Relaxed structures from a DFT study of an adlayer of OH on Si-terminated IrSi(011) (axes b < a < c)

They can include metastable forms and reference structures, such as a clean host or a free molecule. Learned potentials proposed many of the starting structures, and made any amorphous part.

A slab (H16Ir48O16Si48), relaxed in rev-vdW-DF2 with the first 48 atoms held:
128
Lattice="13.176 0 0 -5.5698 11.9409 0 0 0 25" pbc="T T F"
Si 6.923 2.416 6
Si -0.296 2.818 6
Si 2.237 5.401 6
Si 8.194 5.803 6
Si -2.449 8.386 6
Si 3.507 8.788 6
Si 6.04 11.371 6
Si -1.179 11.774 6
Ir 0.398 0.6 6.788
Ir 4.62 2.107 6.788
Ir 8.888 3.585 6.788
Ir -0.066 5.092 6.788
Ir 4.201 6.571 6.788
Ir 8.423 8.078 6.788
Ir -0.485 9.556 6.788
Ir 3.737 11.063 6.788
Ir 6.696 0.194 7.05
Ir 10.963 1.672 7.05
Ir 2.009 3.179 7.05
Ir 6.277 4.657 7.05
Ir -2.677 6.164 7.05
Ir 1.59 7.643 7.05
Ir 5.812 9.15 7.05
Ir -3.096 10.628 7.05
Si 2.703 0.961 7.837
Si 8.66 1.364 7.837
Si 11.193 3.947 7.837
Si 3.973 4.349 7.837
Si 6.506 6.932 7.837
Si -0.713 7.334 7.837
Si 1.82 9.917 7.837
Si 7.777 10.319 7.837
Si 12.434 0.724 8.916
Si 5.215 1.126 8.916
Si 7.747 3.709 8.916
Si 0.528 4.111 8.916
Si 3.061 6.694 8.916
Si 9.018 7.096 8.916
Si -1.625 9.68 8.916
Si 4.331 10.082 8.916
Ir 10.131 0.415 9.704
Ir 1.222 1.894 9.704
Ir 5.444 3.401 9.704
Ir 9.712 4.879 9.704
Ir 0.758 6.386 9.704
Ir 5.025 7.864 9.704
Ir -3.929 9.371 9.704
Ir 0.339 10.849 9.704
Ir 7.482 1.458 9.898
Ir 7.121 5.963 9.938
Ir -1.875 7.469 9.905
Ir 2.413 8.911 9.947
Ir 6.621 10.45 9.914
Ir -2.288 11.891 9.929
Ir -1.385 2.967 9.973
Ir 2.846 4.512 10
Si 3.521 2.251 10.68
Si 9.456 2.623 10.679
Si -1.168 5.275 10.656
Si 4.82 5.666 10.727
Si 7.321 8.259 10.704
Si 0.124 8.641 10.722
Si 2.642 11.205 10.748
Si -4.554 11.578 10.709
Si -0.039 1.905 11.785
Si 1.262 5.275 11.815
Si -3.298 8.325 11.835
Si -0.902 10.978 11.812
Si 6.01 2.316 11.901
Si 8.439 4.886 11.87
Si 5.182 11.247 11.862
Si 3.695 7.996 11.971
Ir 1.995 3.022 12.428
Ir -2.708 5.936 12.364
Ir 5.786 8.964 12.388
Ir -3.207 10.594 12.443
Ir 6.667 0.05 12.465
Ir 10.804 1.631 12.484
Ir 6.107 4.687 12.467
Ir 1.363 7.497 12.467
Ir -0.659 4.039 12.595
Ir 4.066 1.288 12.694
Ir 8.302 2.724 12.673
Ir 3.453 5.606 12.746
Ir 7.928 7.146 12.7
Ir -0.988 8.854 12.721
Ir 7.531 11.759 12.726
Ir 3.238 10.357 12.814
Si 5.665 6.817 13.538
Si 4.271 3.447 13.646
Si 10.238 3.806 13.596
Si 1.315 1.324 14.028
Si 9.605 0.316 14.097
O -1.658 6.889 14.148
Si 0.385 10.376 14.081
Si 0.049 6.721 14.242
O -3.736 9.78 14.436
O -0.008 4.992 14.502
Si 8.434 8.396 14.617
H 0.874 4.582 14.665
O 8.445 1.328 14.838
O 2.612 0.62 14.921
O 3.178 5.864 14.857
H -2.342 7.133 14.872
O 1.739 9.757 14.867
H 2.541 6.594 14.986
H -0.486 2.125 15.143
H -3.805 10.489 15.111
H -1.386 11.328 15.119
H 7.648 0.884 15.19
O 10.156 4.054 15.245
O 5.459 6.974 15.177
O 0.452 1.929 15.326
O 4.21 3.36 15.307
H 5.532 11.013 15.285
H 4.548 6.563 15.371
H 1.573 8.943 15.391
O -0.541 10.895 15.36
O 4.865 11.711 15.429
H 2.977 1.274 15.557
O 9.479 7.469 15.608
O 7.235 9.026 15.558
H 9.622 3.368 15.689
H 3.859 4.208 15.664
O 0.533 7.309 15.732
H 6.46 8.421 15.659
H 9.137 6.582 15.833
H 0.158 6.924 16.544

A slab (H16Ir48O16Si48), relaxed in rev-vdW-DF2 with the first 48 atoms held:
128
Lattice="13.176 0 0 -5.5698 11.9409 0 0 0 25" pbc="T T F"
Si 6.923 2.416 6
Si -0.296 2.818 6
Si 2.237 5.401 6
Si 8.194 5.803 6
Si -2.449 8.386 6
Si 3.507 8.788 6
Si 6.04 11.371 6
Si -1.179 11.774 6
Ir 0.398 0.6 6.788
Ir 4.62 2.107 6.788
Ir 8.888 3.585 6.788
Ir -0.066 5.092 6.788
Ir 4.201 6.571 6.788
Ir 8.423 8.078 6.788
Ir -0.485 9.556 6.788
Ir 3.737 11.063 6.788
Ir 6.696 0.194 7.05
Ir 10.963 1.672 7.05
Ir 2.009 3.179 7.05
Ir 6.277 4.657 7.05
Ir -2.677 6.164 7.05
Ir 1.59 7.643 7.05
Ir 5.812 9.15 7.05
Ir -3.096 10.628 7.05
Si 2.703 0.961 7.837
Si 8.66 1.364 7.837
Si 11.193 3.947 7.837
Si 3.973 4.349 7.837
Si 6.506 6.932 7.837
Si -0.713 7.334 7.837
Si 1.82 9.917 7.837
Si 7.777 10.319 7.837
Si 12.434 0.724 8.916
Si 5.215 1.126 8.916
Si 7.747 3.709 8.916
Si 0.528 4.111 8.916
Si 3.061 6.694 8.916
Si 9.018 7.096 8.916
Si -1.625 9.68 8.916
Si 4.331 10.082 8.916
Ir 10.131 0.415 9.704
Ir 1.222 1.894 9.704
Ir 5.444 3.401 9.704
Ir 9.712 4.879 9.704
Ir 0.758 6.386 9.704
Ir 5.025 7.864 9.704
Ir -3.929 9.371 9.704
Ir 0.339 10.849 9.704
Ir 7.499 1.482 9.915
Ir 2.809 4.438 9.913
Ir 7.125 5.957 9.933
Ir -1.857 7.483 9.914
Ir 2.429 8.932 9.944
Ir -2.251 11.907 9.869
Ir -1.372 2.997 9.992
Ir 6.628 10.456 10.059
Si 4.838 5.619 10.626
Si 3.518 2.225 10.732
Si 9.421 2.675 10.734
Si -1.196 5.304 10.72
Si 0.13 8.641 10.73
Si -4.505 11.611 10.677
Si 7.305 8.237 10.762
Si 2.607 11.225 10.787
Si -0.004 1.922 11.809
Si 6.008 2.309 11.829
Si 1.345 5.28 11.801
Si 5.081 11.284 11.824
Si 8.698 5.071 11.873
Si 3.815 8.071 11.915
Si -3.218 8.347 11.89
Si -0.806 11.03 11.86
Ir 10.789 1.689 12.432
Ir 6.292 4.656 12.446
Ir 1.527 7.535 12.375
Ir -3.126 10.603 12.351
Ir 2.005 3.05 12.519
Ir 6.716 0.121 12.562
Ir -0.599 4.071 12.629
Ir 3.643 5.685 12.568
Ir -2.456 6.171 12.585
Ir 7.33 11.639 12.587
Ir 7.968 7.232 12.738
Ir 5.849 9.087 12.729
Ir 4.129 1.358 12.779
Ir -0.927 8.764 12.806
Ir 8.415 2.955 12.917
Ir 3.232 10.375 12.863
Si 5.585 6.768 13.513
Si 4.207 3.581 13.599
Si 8.336 9.512 13.582
Si 10.386 3.972 13.695
Si 9.579 0.398 14.03
Si 0.472 10.335 14.101
O 7.083 3.888 14.317
Si -0.619 6.746 14.286
H -2.852 11.652 14.375
O 0.322 0.615 14.538
Si 1.676 1.732 14.453
O 1.169 7.103 14.499
O -0.294 5.012 14.569
O 8.278 1.26 14.707
O 1.909 9.68 14.744
O 2.919 0.6 14.811
H 7.545 4.629 14.759
H 1.757 6.359 14.751
H 1.845 8.709 14.907
O 5.693 9.229 14.851
H 0.455 4.624 15.074
H 5.234 10.073 15.066
H -5.032 11.748 15.085
O 5.546 6.653 15.173
O 8.216 9.822 15.224
O 4.229 3.753 15.262
H 11.382 0.391 15.361
O 10.268 3.981 15.355
H 7.259 9.559 15.428
H -0.991 11.513 15.401
O 4.928 11.913 15.371
H 8.454 1.741 15.541
H 5.546 7.595 15.507
O -0.307 10.819 15.478
H 4.726 4.536 15.576
O 1.499 2.648 15.83
H 10.835 4.635 15.806
O -1.208 7.062 15.806
H -1.631 7.929 15.933
H 2.349 3.076 16.067

A slab (H16Ir48O16Si48), relaxed in rev-vdW-DF2 with the first 48 atoms held:
128
Lattice="13.176 0 0 -5.5698 11.9409 0 0 0 25" pbc="T T F"
Si 6.923 2.416 6
Si -0.296 2.818 6
Si 2.237 5.401 6
Si 8.194 5.803 6
Si -2.449 8.386 6
Si 3.507 8.788 6
Si 6.04 11.371 6
Si -1.179 11.774 6
Ir 0.398 0.6 6.788
Ir 4.62 2.107 6.788
Ir 8.888 3.585 6.788
Ir -0.066 5.092 6.788
Ir 4.201 6.571 6.788
Ir 8.423 8.078 6.788
Ir -0.485 9.556 6.788
Ir 3.737 11.063 6.788
Ir 6.696 0.194 7.05
Ir 10.963 1.672 7.05
Ir 2.009 3.179 7.05
Ir 6.277 4.657 7.05
Ir -2.677 6.164 7.05
Ir 1.59 7.643 7.05
Ir 5.812 9.15 7.05
Ir -3.096 10.628 7.05
Si 2.703 0.961 7.837
Si 8.66 1.364 7.837
Si 11.193 3.947 7.837
Si 3.973 4.349 7.837
Si 6.506 6.932 7.837
Si -0.713 7.334 7.837
Si 1.82 9.917 7.837
Si 7.777 10.319 7.837
Si 12.434 0.724 8.916
Si 5.215 1.126 8.916
Si 7.747 3.709 8.916
Si 0.528 4.111 8.916
Si 3.061 6.694 8.916
Si 9.018 7.096 8.916
Si -1.625 9.68 8.916
Si 4.331 10.082 8.916
Ir 10.131 0.415 9.704
Ir 1.222 1.894 9.704
Ir 5.444 3.401 9.704
Ir 9.712 4.879 9.704
Ir 0.758 6.386 9.704
Ir 5.025 7.864 9.704
Ir -3.929 9.371 9.704
Ir 0.339 10.849 9.704
Ir 7.486 1.461 9.897
Ir 7.125 5.97 9.949
Ir -1.875 7.468 9.905
Ir 2.413 8.913 9.932
Ir 6.621 10.451 9.913
Ir -2.287 11.894 9.936
Ir -1.384 2.967 9.976
Ir 2.843 4.51 9.995
Si 3.506 2.261 10.681
Si 9.453 2.627 10.698
Si -1.174 5.28 10.67
Si 4.82 5.665 10.736
Si 7.327 8.259 10.72
Si 0.113 8.65 10.718
Si 2.651 11.201 10.74
Si -4.559 11.584 10.703
Si -0.021 1.912 11.784
Si 1.28 5.264 11.826
Si -3.291 8.313 11.845
Si -0.917 10.952 11.807
Si 6.038 2.321 11.899
Si 8.459 4.891 11.879
Si 5.171 11.258 11.865
Si 3.719 7.997 11.964
Ir 6.654 0.037 12.431
Ir -2.705 5.945 12.389
Ir 1.382 7.501 12.413
Ir 5.809 8.984 12.398
Ir -3.224 10.59 12.428
Ir 10.807 1.65 12.506
Ir 2.026 3.017 12.494
Ir 6.123 4.693 12.476
Ir -0.643 4.038 12.589
Ir 4.082 1.272 12.665
Ir 8.316 2.74 12.708
Ir 7.936 7.142 12.731
Ir -0.981 8.839 12.736
Ir 7.509 11.762 12.719
Ir 3.475 5.616 12.761
Ir 3.231 10.347 12.807
Si 5.652 6.832 13.548
Si 4.309 3.446 13.612
Si 10.264 3.823 13.628
Si 9.575 0.322 14.085
Si 1.272 1.307 14.059
Si 0.383 10.377 14.066
Si 0.216 6.693 14.285
O -1.449 7.056 14.264
O -3.789 9.821 14.388
O -0.019 4.972 14.472
Si 8.471 8.378 14.644
O 8.344 1.306 14.736
H 0.76 4.45 14.768
O 1.737 9.741 14.829
O 3.091 5.931 14.915
H 7.536 0.839 15.032
H -2.118 7.211 15.001
H -3.809 10.579 15.022
O 2.401 0.471 15.063
H -1.359 11.391 15.105
H -0.542 2.167 15.157
O 5.389 7.038 15.174
O 0.412 2.03 15.309
O 4.341 3.406 15.299
O 10.258 3.998 15.275
H 3.321 5.071 15.331
H 4.436 6.705 15.339
H 1.591 8.871 15.281
O -0.526 10.933 15.344
H 5.447 11.02 15.318
O 4.795 11.734 15.444
H 10.024 4.885 15.603
O 9.532 7.457 15.631
H 5.193 3.689 15.68
H 1.8 6.751 15.692
O 0.882 7.169 15.726
H 6.508 8.361 15.719
O 7.309 8.941 15.671
H 2.488 0.927 15.924
H 9.459 7.692 16.575

A slab (H20Ir48O20Si48), relaxed in rev-vdW-DF2 with the first 48 atoms held:
136
Lattice="13.176 0 0 -5.5698 11.9409 0 0 0 25" pbc="T T F"
Si 6.923 2.416 6
Si -0.296 2.818 6
Si 2.237 5.401 6
Si 8.194 5.803 6
Si -2.449 8.386 6
Si 3.507 8.788 6
Si 6.04 11.371 6
Si -1.179 11.774 6
Ir 0.398 0.6 6.788
Ir 4.62 2.107 6.788
Ir 8.888 3.585 6.788
Ir -0.066 5.092 6.788
Ir 4.201 6.571 6.788
Ir 8.423 8.078 6.788
Ir -0.485 9.556 6.788
Ir 3.737 11.063 6.788
Ir 6.696 0.194 7.05
Ir 10.963 1.672 7.05
Ir 2.009 3.179 7.05
Ir 6.277 4.657 7.05
Ir -2.677 6.164 7.05
Ir 1.59 7.643 7.05
Ir 5.812 9.15 7.05
Ir -3.096 10.628 7.05
Si 2.703 0.961 7.837
Si 8.66 1.364 7.837
Si 11.193 3.947 7.837
Si 3.973 4.349 7.837
Si 6.506 6.932 7.837
Si -0.713 7.334 7.837
Si 1.82 9.917 7.837
Si 7.777 10.319 7.837
Si 12.434 0.724 8.916
Si 5.215 1.126 8.916
Si 7.747 3.709 8.916
Si 0.528 4.111 8.916
Si 3.061 6.694 8.916
Si 9.018 7.096 8.916
Si -1.625 9.68 8.916
Si 4.331 10.082 8.916
Ir 10.131 0.415 9.704
Ir 1.222 1.894 9.704
Ir 5.444 3.401 9.704
Ir 9.712 4.879 9.704
Ir 0.758 6.386 9.704
Ir 5.025 7.864 9.704
Ir -3.929 9.371 9.704
Ir 0.339 10.849 9.704
Ir 7.498 1.481 9.903
Ir -1.872 7.456 9.912
Ir 2.403 8.885 9.912
Ir -2.273 11.888 9.902
Ir -1.387 2.98 10.027
Ir 2.844 4.489 10.028
Ir 7.142 5.992 10.004
Ir 6.626 10.461 10.016
Si 2.643 11.193 10.648
Si 3.477 2.258 10.652
Si 9.427 2.683 10.722
Si -1.199 5.295 10.74
Si 4.859 5.632 10.723
Si 0.118 8.613 10.711
Si -4.52 11.613 10.677
Si 7.303 8.283 10.805
Si 5.996 2.271 11.789
Si 8.665 5.075 11.837
Si 1.287 5.185 11.835
Si -3.225 8.338 11.816
Si -0.878 10.873 11.794
Si 5.087 11.241 11.812
Si -0.127 1.92 11.857
Si 3.717 7.885 11.877
Ir 6.697 0.028 12.402
Ir 10.644 1.582 12.436
Ir 1.43 7.429 12.397
Ir -3.168 10.607 12.371
Ir 1.963 2.899 12.543
Ir 6.313 4.605 12.486
Ir 4.077 1.165 12.556
Ir -2.584 6.104 12.564
Ir 5.689 8.942 12.594
Ir 7.331 11.624 12.552
Ir -0.612 4.14 12.667
Ir 3.551 5.504 12.72
Ir 3.18 10.233 12.665
Ir 8.005 7.288 12.806
Ir -0.885 8.756 12.79
Ir 8.499 3 12.947
Si 4.193 3.316 13.539
Si 5.708 6.696 13.499
Si 9.236 0.288 13.886
Si 0.534 10.234 13.984
Si 10.046 4.394 14.154
O 7.624 0.831 14.322
O 7.056 3.746 14.34
Si 0.441 6.79 14.445
O -3.232 9.83 14.38
O 0.381 0.438 14.457
Si 1.547 1.727 14.534
O 0.041 5.11 14.576
Si 8.615 8.717 14.611
H -1.831 6.975 14.737
O 5.387 9.238 14.678
O 3.197 5.638 14.794
O 1.914 9.683 14.768
H 4.776 9.988 14.838
O 11.111 3.31 14.904
H 7.575 4.413 14.873
O -1.017 7.51 14.913
H 0.697 4.492 15
H -1.006 11.53 15.04
H -5.178 11.57 15.05
H 7.195 0.447 15.122
H -3.142 10.532 15.06
O 4.574 3.108 15.157
H 5.558 3.207 15.245
O 5.652 6.681 15.165
H 1.862 8.775 15.201
H 6.65 9.656 15.19
H 4.056 5.661 15.265
O -0.191 11.041 15.267
O 9.938 0.004 15.376
O 2.759 0.888 15.369
O 9.135 4.982 15.441
H 2.311 6.639 15.443
H 5.443 7.615 15.436
O 7.666 9.829 15.392
H -1.393 3.71 15.491
H 10.643 0.644 15.589
H 3.514 1.493 15.57
H 9.117 5.966 15.569
O 0.93 2.798 15.691
O 1.452 7.18 15.691
O 9.18 7.67 15.805
H 1.218 2.636 16.606
H 9.07 7.981 16.721

A slab (H20Ir48O20Si48), relaxed in rev-vdW-DF2 with the first 48 atoms held:
136
Lattice="13.176 0 0 -5.5698 11.9409 0 0 0 25" pbc="T T F"
Si 6.923 2.416 6
Si -0.296 2.818 6
Si 2.237 5.401 6
Si 8.194 5.803 6
Si -2.449 8.386 6
Si 3.507 8.788 6
Si 6.04 11.371 6
Si -1.179 11.774 6
Ir 0.398 0.6 6.788
Ir 4.62 2.107 6.788
Ir 8.888 3.585 6.788
Ir -0.066 5.092 6.788
Ir 4.201 6.571 6.788
Ir 8.423 8.078 6.788
Ir -0.485 9.556 6.788
Ir 3.737 11.063 6.788
Ir 6.696 0.194 7.05
Ir 10.963 1.672 7.05
Ir 2.009 3.179 7.05
Ir 6.277 4.657 7.05
Ir -2.677 6.164 7.05
Ir 1.59 7.643 7.05
Ir 5.812 9.15 7.05
Ir -3.096 10.628 7.05
Si 2.703 0.961 7.837
Si 8.66 1.364 7.837
Si 11.193 3.947 7.837
Si 3.973 4.349 7.837
Si 6.506 6.932 7.837
Si -0.713 7.334 7.837
Si 1.82 9.917 7.837
Si 7.777 10.319 7.837
Si 12.434 0.724 8.916
Si 5.215 1.126 8.916
Si 7.747 3.709 8.916
Si 0.528 4.111 8.916
Si 3.061 6.694 8.916
Si 9.018 7.096 8.916
Si -1.625 9.68 8.916
Si 4.331 10.082 8.916
Ir 10.131 0.415 9.704
Ir 1.222 1.894 9.704
Ir 5.444 3.401 9.704
Ir 9.712 4.879 9.704
Ir 0.758 6.386 9.704
Ir 5.025 7.864 9.704
Ir -3.929 9.371 9.704
Ir 0.339 10.849 9.704
Ir 7.488 1.464 9.882
Ir 2.793 4.429 9.917
Ir 7.076 5.929 9.921
Ir -1.887 7.437 9.889
Ir 2.411 8.878 9.886
Ir -2.268 11.867 9.881
Ir -1.373 2.972 9.979
Ir 6.626 10.458 10.007
Si 2.638 11.177 10.632
Si 3.485 2.237 10.678
Si 9.474 2.632 10.662
Si -1.171 5.28 10.652
Si 4.759 5.622 10.7
Si 0.133 8.595 10.68
Si -4.497 11.589 10.675
Si 7.251 8.229 10.764
Si -0.057 1.931 11.811
Si 5.915 2.216 11.811
Si 8.419 4.995 11.787
Si 1.35 5.231 11.794
Si -3.312 8.231 11.784
Si -0.872 10.755 11.795
Si 5.11 11.271 11.838
Si 3.811 7.915 11.895
Ir 6.66 0.007 12.343
Ir 10.744 1.59 12.425
Ir 6.141 4.487 12.413
Ir -2.711 5.93 12.399
Ir 1.532 7.483 12.402
Ir -3.249 10.443 12.499
Ir 7.377 11.662 12.542
Ir 4.013 1.074 12.578
Ir 8.287 2.749 12.633
Ir 1.966 2.984 12.563
Ir -0.585 4.149 12.57
Ir 5.714 9.063 12.574
Ir -0.957 8.611 12.694
Ir 3.143 10.221 12.655
Ir 3.673 5.632 12.763
Ir 7.83 7.231 12.777
Si 4.19 3.3 13.531
Si 8.942 0.423 13.739
Si 0.794 9.815 13.831
Si 9.787 4.095 13.905
Si 5.609 6.601 13.888
O -1.661 6.934 13.918
Si 8.713 9.027 14.098
O -2.296 11.453 14.103
O 7.292 0.779 14.322
O 0.386 0.527 14.418
O 0.084 5.122 14.415
O 6.37 5.121 14.548
Si 1.116 6.493 14.498
Si 1.319 1.977 14.586
H -2.272 7.383 14.564
O 5.533 9.597 14.61
O 10.801 2.987 14.719
H 4.998 10.415 14.719
H 7.339 5.111 14.83
H -0.842 11.001 14.835
H -2.827 11.896 14.808
O 2.129 9.34 14.874
H 6.788 0.195 14.96
H 0.318 4.379 15.047
O 2.584 5.753 14.978
H -5.082 11.62 14.974
H 6.877 9.891 15.067
O 0.078 10.701 15.094
O 9.741 0.208 15.211
O 4.479 3.163 15.175
H 11.65 3.219 15.163
O 8.99 4.918 15.179
O -3.48 8.212 15.245
O 7.911 10.013 15.194
O 5.05 7.194 15.34
H 5.05 8.198 15.297
H 9.32 5.823 15.351
H 3.26 6.359 15.37
H 10.259 1 15.463
H 5.117 3.835 15.498
O 0.278 2.895 15.616
H 2.285 10.002 15.579
O 2.399 1.444 15.749
H 3.235 1.971 15.786
O 0.516 7.229 15.85
H 0.973 8.068 16.045
H -3.418 8.686 16.093
H 0.519 2.769 16.552

A slab (H20Ir48O20Si48), relaxed in rev-vdW-DF2 with the first 48 atoms held:
136
Lattice="13.176 0 0 -5.5698 11.9409 0 0 0 25" pbc="T T F"
Si 6.923 2.416 6
Si -0.296 2.818 6
Si 2.237 5.401 6
Si 8.194 5.803 6
Si -2.449 8.386 6
Si 3.507 8.788 6
Si 6.04 11.371 6
Si -1.179 11.774 6
Ir 0.398 0.6 6.788
Ir 4.62 2.107 6.788
Ir 8.888 3.585 6.788
Ir -0.066 5.092 6.788
Ir 4.201 6.571 6.788
Ir 8.423 8.078 6.788
Ir -0.485 9.556 6.788
Ir 3.737 11.063 6.788
Ir 6.696 0.194 7.05
Ir 10.963 1.672 7.05
Ir 2.009 3.179 7.05
Ir 6.277 4.657 7.05
Ir -2.677 6.164 7.05
Ir 1.59 7.643 7.05
Ir 5.812 9.15 7.05
Ir -3.096 10.628 7.05
Si 2.703 0.961 7.837
Si 8.66 1.364 7.837
Si 11.193 3.947 7.837
Si 3.973 4.349 7.837
Si 6.506 6.932 7.837
Si -0.713 7.334 7.837
Si 1.82 9.917 7.837
Si 7.777 10.319 7.837
Si 12.434 0.724 8.916
Si 5.215 1.126 8.916
Si 7.747 3.709 8.916
Si 0.528 4.111 8.916
Si 3.061 6.694 8.916
Si 9.018 7.096 8.916
Si -1.625 9.68 8.916
Si 4.331 10.082 8.916
Ir 10.131 0.415 9.704
Ir 1.222 1.894 9.704
Ir 5.444 3.401 9.704
Ir 9.712 4.879 9.704
Ir 0.758 6.386 9.704
Ir 5.025 7.864 9.704
Ir -3.929 9.371 9.704
Ir 0.339 10.849 9.704
Ir 7.498 1.481 9.903
Ir -1.872 7.456 9.912
Ir 2.404 8.885 9.911
Ir -2.272 11.888 9.902
Ir -1.387 2.98 10.027
Ir 2.844 4.489 10.028
Ir 7.142 5.992 10.004
Ir 6.626 10.461 10.016
Si 2.644 11.193 10.649
Si 3.477 2.258 10.652
Si 9.427 2.683 10.722
Si -1.199 5.294 10.739
Si 4.859 5.632 10.723
Si 0.118 8.613 10.711
Si -4.52 11.613 10.677
Si 7.303 8.283 10.805
Si 5.996 2.271 11.789
Si 8.664 5.076 11.837
Si 1.287 5.185 11.835
Si -3.224 8.339 11.816
Si -0.878 10.873 11.794
Si 5.086 11.241 11.812
Si -0.126 1.92 11.857
Si 3.719 7.885 11.877
Ir 6.698 0.028 12.402
Ir 10.645 1.582 12.436
Ir 1.432 7.429 12.394
Ir -3.168 10.607 12.37
Ir 1.963 2.899 12.543
Ir 6.313 4.605 12.486
Ir 4.077 1.165 12.556
Ir -2.585 6.104 12.562
Ir 5.69 8.943 12.594
Ir 7.331 11.623 12.551
Ir -0.612 4.14 12.666
Ir 3.551 5.504 12.72
Ir 3.18 10.233 12.665
Ir 8.006 7.289 12.807
Ir -0.882 8.757 12.792
Ir 8.498 3.001 12.946
Si 4.193 3.315 13.539
Si 5.709 6.696 13.5
Si 9.236 0.288 13.886
Si 0.536 10.235 13.984
Si 10.045 4.396 14.154
O 7.624 0.831 14.321
O 7.056 3.746 14.341
Si 0.441 6.793 14.443
O -3.231 9.834 14.381
O 0.379 0.438 14.456
Si 1.544 1.728 14.534
O 0.04 5.114 14.574
Si 8.617 8.719 14.611
H -1.829 6.979 14.746
O 5.389 9.239 14.679
O 3.198 5.639 14.794
O 1.917 9.684 14.767
H 4.777 9.988 14.84
O 11.112 3.312 14.901
H 7.574 4.413 14.874
O -1.014 7.518 14.91
H 0.696 4.496 14.999
H -1.004 11.528 15.042
H -5.18 11.57 15.049
H 7.194 0.447 15.121
H -3.146 10.538 15.058
O 4.574 3.107 15.157
H 5.558 3.205 15.244
O 5.652 6.681 15.165
H 1.865 8.776 15.2
H 6.651 9.657 15.19
H 4.057 5.665 15.265
O -0.186 11.043 15.267
O 9.938 0.005 15.377
O 2.756 0.888 15.37
O 9.134 4.983 15.441
H 2.312 6.639 15.44
H 5.445 7.617 15.436
O 7.667 9.831 15.393
H -1.393 3.71 15.491
H 10.641 0.647 15.591
H 3.511 1.493 15.571
H 9.116 5.967 15.569
O 0.927 2.798 15.691
O 1.454 7.183 15.687
O 9.184 7.673 15.804
H 1.211 2.633 16.606
H 9.091 7.99 16.719

A slab (H20Ir48O20Si48), relaxed in rev-vdW-DF2 with the first 48 atoms held:
136
Lattice="13.176 0 0 -5.5698 11.9409 0 0 0 25" pbc="T T F"
Si 6.923 2.416 6
Si -0.296 2.818 6
Si 2.237 5.401 6
Si 8.194 5.803 6
Si -2.449 8.386 6
Si 3.507 8.788 6
Si 6.04 11.371 6
Si -1.179 11.774 6
Ir 0.398 0.6 6.788
Ir 4.62 2.107 6.788
Ir 8.888 3.585 6.788
Ir -0.066 5.092 6.788
Ir 4.201 6.571 6.788
Ir 8.423 8.078 6.788
Ir -0.485 9.556 6.788
Ir 3.737 11.063 6.788
Ir 6.696 0.194 7.05
Ir 10.963 1.672 7.05
Ir 2.009 3.179 7.05
Ir 6.277 4.657 7.05
Ir -2.677 6.164 7.05
Ir 1.59 7.643 7.05
Ir 5.812 9.15 7.05
Ir -3.096 10.628 7.05
Si 2.703 0.961 7.837
Si 8.66 1.364 7.837
Si 11.193 3.947 7.837
Si 3.973 4.349 7.837
Si 6.506 6.932 7.837
Si -0.713 7.334 7.837
Si 1.82 9.917 7.837
Si 7.777 10.319 7.837
Si 12.434 0.724 8.916
Si 5.215 1.126 8.916
Si 7.747 3.709 8.916
Si 0.528 4.111 8.916
Si 3.061 6.694 8.916
Si 9.018 7.096 8.916
Si -1.625 9.68 8.916
Si 4.331 10.082 8.916
Ir 10.131 0.415 9.704
Ir 1.222 1.894 9.704
Ir 5.444 3.401 9.704
Ir 9.712 4.879 9.704
Ir 0.758 6.386 9.704
Ir 5.025 7.864 9.704
Ir -3.929 9.371 9.704
Ir 0.339 10.849 9.704
Ir 7.47 1.45 9.87
Ir 11.781 2.934 9.95
Ir 2.784 4.419 9.916
Ir 7.088 5.925 9.915
Ir -1.884 7.436 9.918
Ir 2.408 8.875 9.907
Ir -2.282 11.864 9.879
Ir 6.616 10.434 9.989
Si 9.46 2.634 10.637
Si -1.186 5.259 10.641
Si 2.631 11.184 10.623
Si 3.483 2.234 10.685
Si 4.774 5.609 10.655
Si 0.135 8.597 10.674
Si -4.519 11.58 10.668
Si 7.272 8.225 10.755
Si -0.089 1.865 11.786
Si 5.889 2.205 11.817
Si 8.386 4.962 11.803
Si 1.297 5.181 11.807
Si -3.309 8.195 11.789
Si -0.918 10.815 11.757
Si 5.104 11.169 11.815
Si 3.73 7.878 11.87
Ir 10.672 1.512 12.428
Ir 6.061 4.455 12.377
Ir 10.44 5.855 12.435
Ir 1.423 7.415 12.398
Ir 1.083 11.908 12.361
Ir 1.928 2.954 12.543
Ir -0.637 4.075 12.527
Ir -3.267 10.436 12.47
Ir 7.338 11.596 12.538
Ir 4.008 1.108 12.61
Ir 8.238 2.735 12.569
Ir 5.695 8.88 12.63
Ir 3.147 10.177 12.622
Ir 3.584 5.587 12.657
Ir 7.926 7.257 12.746
Ir -0.96 8.704 12.681
Si 4.117 3.324 13.609
Si 9.059 0.288 13.761
Si 9.756 3.999 13.864
Si 5.295 6.719 13.892
Si 0.589 10.027 13.888
O -1.516 6.978 14.083
Si 8.809 9.006 14.113
O -2.374 11.515 14.076
Si 0.18 6.548 14.23
O 7.449 0.848 14.252
O -0.088 4.938 14.323
O 6.34 5.371 14.328
O 0.315 0.441 14.402
O 10.816 2.739 14.394
Si 1.16 1.955 14.59
O 5.612 9.564 14.629
H -2.122 7.483 14.745
H 5.093 10.395 14.726
H 2.652 0.051 14.756
H 7.232 5.322 14.762
O 1.916 9.355 14.785
H 11.731 2.777 14.875
H -0.964 11.187 14.942
H 6.935 0.463 15.006
H -5.079 11.564 14.972
H 6.959 9.815 15.093
H 0.061 3.769 15.245
O -3.273 8.29 15.243
O 7.99 9.926 15.24
O -0.05 10.863 15.194
O 9.748 0.007 15.273
O 4.246 3.28 15.259
O 9.038 4.654 15.25
O 4.945 7.254 15.421
H 5.044 8.256 15.41
O -0.01 2.773 15.458
H 2.19 9.942 15.519
H 10.278 0.747 15.625
H 9.509 5.41 15.647
O 2.274 1.433 15.71
H 3.086 2.005 15.746
O 0.684 7.002 15.741
H 1.225 7.822 15.678
H 3.896 4.099 15.754
H -3.26 8.765 16.093
H 2.34 5.675 16.325
H 3.821 6.16 16.276
O 3.255 5.386 16.518
